Relaxed crystal structures

Cd2SiO4 (Fddd), relaxed in r2SCAN+rVV10:
{"group": "Fddd", "origin": 2, "cell": {"a": 5.99, "b": 9.75, "c": 11.86}, "sites": [["Cd", "16f", 0.125, 0.4419, 0.125], ["Si", "8a", 0.125, 0.125, 0.125], ["O", "32h", 0.0307, 0.2702, 0.449]]}

Li2CdSiSe4 (I-4), relaxed in r2SCAN+rVV10:
{"group": "I-4", "cell": {"a": 5.897, "c": 11.011}, "sites": [["Li", "2a", 0, 0, 0], ["Li", "2c", 0, 0.5, 0.25], ["Cd", "2b", 0, 0, 0.5], ["Si", "2d", 0, 0.5, 0.75], ["Se", "8g", 0.2162, 0.263, 0.8653]]}

CaCdSiSe4 (Ama2), relaxed in r2SCAN+rVV10:
{"group": "Ama2", "cell": {"a": 10.396, "b": 10.353, "c": 6.615}, "sites": [["Ca", "4a", 0, 0, 0], ["Cd", "4b", 0.25, 0.1682, 0.4412], ["Si", "4b", 0.25, 0.2787, 0.9875], ["Se", "4b", 0.25, 0.0872, 0.811], ["Se", "4b", 0.25, 0.4324, 0.7454], ["Se", "8c", 0.0728, 0.273, 0.1913]]}

Ag2CdSiO4 (I-4), relaxed in r2SCAN+rVV10:
{"group": "I-4", "cell": {"a": 5.817, "c": 6.185}, "sites": [["Ag", "2a", 0, 0, 0], ["Ag", "2c", 0, 0.5, 0.25], ["Cd", "2b", 0, 0, 0.5], ["Si", "2d", 0, 0.5, 0.75], ["O", "8g", 0.1528, 0.3276, 0.5971]]}

Li2CdSiSe4 (I-42m), relaxed in r2SCAN+rVV10:
{"group": "I-42m", "cell": {"a": 5.727, "c": 11.464}, "sites": [["Cd", "2a", 0, 0, 0], ["Si", "2b", 0, 0, 0.5], ["Li", "4d", 0, 0.5, 0.25], ["Se", "8i", 0.2794, 0.2794, 0.1235]]}
